Relaxed point defects in NdPdP (P63/mmc)

Each is one defect in a periodic cell, named by the atoms that it adds and removes. Nearby atoms may have rearranged, and its site needn't be the most stable one. Unless it was free, the lattice is the bulk crystal's, which may come from another functional.

One interstitial Be atom (BeNd24P24Pd24), relaxed in r2SCAN with the lattice free:
73
Lattice="-4.2136 -7.2983 7.9413 -8.4273 0 -7.9413 4.2136 -7.2982 -7.9413" pbc="T T T"
Nd -4.426 -7.413 -11.859
Nd -6.294 -3.684 -11.928
Pd -2.123 -6.086 -10.401
Pd -4.233 -9.725 -9.932
P -6.375 -8.51 -9.924
Pd -6.342 -6.066 -9.916
P -2.125 -8.509 -9.791
P -4.219 -4.873 -9.791
Nd -6.337 -10.836 -8.005
Nd -4.173 -7.252 -7.959
Nd -0.088 -7.279 -7.959
Nd -2.107 -3.728 -7.959
Nd -6.342 -3.611 -7.936
P -6.336 -13.385 -6.768
Pd -6.33 -8.464 -5.987
Pd -2.149 -8.531 -5.956
Pd 2.041 -8.541 -5.987
P -2.123 -6.086 -5.982
Pd 0.008 -4.887 -5.956
Pd -8.449 -4.839 -5.958
Pd -4.226 -4.841 -5.956
Pd -8.324 -12.236 -5.934
Pd -4.348 -12.237 -5.934
P -8.421 -9.769 -5.945
P -4.25 -9.769 -5.937
P -0.043 -9.752 -5.933
P -6.337 -6.055 -5.933
P 2.13 -6.087 -5.937
P -8.425 -2.401 -5.945
P -4.248 -2.403 -5.937
Pd -6.337 -1.084 -5.934
Be -6.336 -13.385 -4.742
Nd -2.17 -10.974 -3.986
Nd -8.467 -7.27 -3.973
Nd -4.225 -7.282 -3.979
Nd -0.036 -7.309 -3.979
Nd -2.107 -3.668 -3.979
Nd -6.331 -3.602 -3.986
Nd -6.333 -10.727 -3.918
Nd -4.036 -0.119 -3.918
Pd -2.13 -13.393 -1.99
P -0.026 -12.166 -2.041
Pd -8.432 -9.737 -1.99
Pd -4.209 -9.741 -1.975
Pd -0.04 -9.733 -2.014
P -10.546 -8.529 -2.041
P -6.309 -8.49 -1.983
P -2.125 -8.515 -1.956
Pd -6.322 -6.066 -2.014
Pd -2.123 -6.086 -2.006
P -8.436 -4.862 -2.041
P -4.224 -4.87 -1.956
P -0.018 -4.874 -1.956
Pd -4.244 -2.452 -1.975
Pd -0.005 -2.459 -2.014
P -2.111 -1.259 -1.983
Pd -10.55 -6.086 -1.944
P -4.237 -12.175 -1.85
Nd -8.343 -7.36 -0.064
Nd -0.115 -0.063 -0.064
Nd -2.082 -10.968 0.006
Nd -4.208 -7.314 0.006
Nd -0.017 -7.278 0.006
Nd -6.37 -3.68 0.006
Nd -2.143 -3.667 0.006
P -2.123 -6.086 1.925
P -4.202 -9.75 2.008
Pd -6.292 -8.552 1.954
Pd -2.093 -8.53 1.983
P -6.376 -6.089 1.997
Pd -4.254 -4.89 1.983
Nd -4.189 -7.298 3.968
Nd -2.139 -3.69 3.968
